Relaxed point defects in O3Mg2Li2 (R-3m)

Each is one defect in a periodic cell, named by the atoms that it adds and removes. Nearby atoms may have rearranged, and its site needn't be the most stable one. Unless it was free, the lattice is the bulk crystal's, which may come from another functional.

One Li vacancy (Li55Mg56O84, charge -1), relaxed in r2SCAN:
195
Lattice="-1.52 -9.6531 7.5698 -10.6398 0.8776 7.5698 -10.6398 -0.8776 -7.5698" pbc="T T T"
O -10.64 -0.876 -7.553
O -10.641 -2.709 -5.197
Li -12.141 -3.529 -4.45
Li -13.687 -0.853 -4.454
Li -7.594 -0.851 -4.455
Li -10.64 -2.44 -3.247
Li -12.159 -5.266 -3.102
Li -13.669 -2.626 -3.112
Li -7.611 -2.624 -3.114
O -10.639 -6.141 -2.41
O -12.155 -3.5 -2.414
O -9.125 -3.498 -2.416
O -16.718 -0.876 -2.405
O -13.666 -0.878 -2.417
O -7.614 -0.877 -2.417
O -4.563 -0.877 -2.405
O -10.641 -0.878 -2.25
Mg -12.157 -7.027 -1.182
Mg -13.675 -4.384 -1.202
Mg -10.64 -4.353 -1.234
Mg -7.604 -4.38 -1.205
Mg -15.194 -1.752 -1.203
Mg -12.15 -1.751 -1.197
Mg -6.086 -1.752 -1.203
Mg -9.131 -1.749 -1.199
O -13.688 -7.885 -0.004
O -10.632 -7.884 -0.005
O -15.204 -5.261 0
O -12.162 -5.261 0
O -9.115 -5.258 -0.005
O -6.076 -5.263 0
O -16.719 -2.632 0.004
O -13.681 -2.632 0.004
O -10.64 -2.647 0.032
O -7.6 -2.631 0.004
O -4.56 -2.633 0.005
O -15.193 -0.002 -0.004
O -6.087 -0.003 -0.005
Mg -15.203 -8.775 1.199
Mg -9.117 -8.773 1.197
Mg -13.678 -6.152 1.204
Mg -16.722 -6.139 1.203
Mg -10.641 -6.147 1.198
Mg -7.597 -6.138 1.2
Mg -18.25 -3.5 1.207
Mg -15.201 -3.508 1.203
Mg -12.157 -3.514 1.205
Mg -9.124 -3.512 1.204
Mg -6.078 -3.505 1.203
Mg -3.031 -3.502 1.209
Mg -16.729 -0.872 1.205
Mg -13.679 -0.875 1.205
Mg -10.64 -0.878 1.209
Mg -7.6 -0.874 1.205
Mg -4.551 -0.873 1.206
Mg -12.16 -8.836 1.3
Mg -19.815 -0.844 1.302
Mg -1.466 -0.845 1.303
O -13.747 -9.614 2.371
O -10.573 -9.613 2.37
O -18.243 -7.021 2.405
O -15.214 -7.003 2.406
O -12.161 -7.021 2.417
O -9.105 -7.003 2.404
O -6.074 -7.017 2.405
O -19.753 -4.406 2.407
O -16.721 -4.382 2.41
O -13.68 -4.387 2.411
O -10.64 -4.392 2.417
O -7.597 -4.383 2.409
O -4.56 -4.386 2.41
O -18.241 -1.752 2.42
O -15.198 -1.755 2.411
O -12.161 -1.756 2.42
O -9.119 -1.755 2.419
O -6.08 -1.755 2.411
O -3.039 -1.755 2.421
Li -16.723 -7.899 3.102
Li -13.705 -7.905 3.114
Li -10.615 -7.902 3.112
Li -7.595 -7.897 3.101
Li -18.238 -5.267 3.107
Li -15.202 -5.26 3.107
Li -12.16 -5.272 3.111
Li -9.118 -5.262 3.108
Li -6.079 -5.264 3.107
Li -3.043 -5.27 3.112
Li -19.779 -2.648 3.117
Li -16.722 -2.626 3.112
Li -13.679 -2.632 3.112
Li -10.64 -2.634 3.114
Li -7.601 -2.63 3.112
Li -4.558 -2.628 3.113
Li -15.195 0.001 3.112
Li -12.159 0.001 3.116
Li -9.122 0.001 3.115
Li -6.085 0.001 3.112
Li -13.513 -9.751 4.32
Li -10.809 -9.749 4.319
Li -16.716 -9.653 4.462
Li -7.605 -9.653 4.461
Li -18.239 -7.019 4.464
Li -15.198 -7.024 4.459
Li -12.16 -7.036 4.454
Li -9.123 -7.026 4.459
Li -6.081 -7.02 4.464
Li -3.038 -7.024 4.476
Li -19.761 -4.383 4.462
Li -16.72 -4.384 4.465
Li -13.679 -4.39 4.466
Li -10.642 -4.392 4.467
Li -7.601 -4.387 4.466
Li -4.56 -4.384 4.467
Li -15.197 -1.752 4.471
Li -12.158 -1.753 4.476
Li -9.123 -1.752 4.476
Li -6.083 -1.751 4.471
O -19.757 -7.895 5.164
O -16.718 -7.897 5.158
O -13.673 -7.909 5.152
O -10.648 -7.909 5.153
O -7.602 -7.898 5.158
O -4.564 -7.895 5.164
O -18.238 -5.262 5.162
O -15.2 -5.265 5.163
O -12.161 -5.27 5.166
O -9.12 -5.268 5.164
O -6.081 -5.264 5.163
O -3.042 -5.263 5.164
O -16.72 -2.63 5.166
O -13.681 -2.635 5.166
O -10.641 -2.638 5.167
O -7.6 -2.633 5.166
O -4.56 -2.63 5.166
O -12.159 0.001 5.174
O -9.122 0.001 5.174
Mg -15.167 -8.795 6.333
Mg -9.154 -8.795 6.334
Mg -21.281 -8.774 6.397
Mg -18.235 -8.776 6.369
Mg -12.161 -8.789 6.372
Mg -6.086 -8.777 6.37
Mg -3.04 -8.775 6.398
Mg -13.677 -6.153 6.366
Mg -10.644 -6.153 6.367
Mg -19.762 -6.137 6.369
Mg -16.716 -6.146 6.368
Mg -7.605 -6.148 6.369
Mg -4.56 -6.142 6.371
Mg -15.198 -3.508 6.373
Mg -12.161 -3.511 6.374
Mg -9.122 -3.51 6.373
Mg -6.083 -3.507 6.373
Mg -13.669 -0.87 6.391
Mg -10.64 -0.875 6.399
Mg -7.61 -0.869 6.39
O -19.745 -9.651 7.565
O -4.575 -9.652 7.566
O -13.692 -9.647 7.6
O -10.629 -9.647 7.601
O -18.23 -7.016 7.568
O -15.196 -7.02 7.566
O -12.161 -7.023 7.573
O -9.124 -7.022 7.567
O -6.089 -7.017 7.568
O -13.682 -4.392 7.571
O -10.642 -4.396 7.571
O -7.6 -4.39 7.57
O -12.167 -1.768 7.568
O -9.115 -1.766 7.568
Mg -16.711 -7.902 8.765
Mg -13.682 -7.902 8.774
Mg -10.639 -7.902 8.775
Mg -7.609 -7.904 8.766
Mg -15.196 -5.265 8.771
Mg -12.161 -5.269 8.775
Mg -9.121 -5.267 8.773
Mg -10.641 -2.634 8.772
O -18.217 -8.773 9.974
O -15.198 -8.774 9.986
O -12.16 -8.775 9.989
O -9.122 -8.774 9.986
O -6.101 -8.774 9.974
O -13.681 -6.147 9.98
O -10.641 -6.148 9.979
O -12.168 -3.531 9.977
Li -15.2 -7.021 10.682
Li -12.161 -7.023 10.684
Li -9.12 -7.021 10.682
Li -10.641 -4.391 10.679
Li -15.197 -8.774 12.045
Li -12.16 -8.776 12.05
Li -9.123 -8.774 12.045
Li -10.642 -6.145 12.043
O -12.16 -7.022 12.741
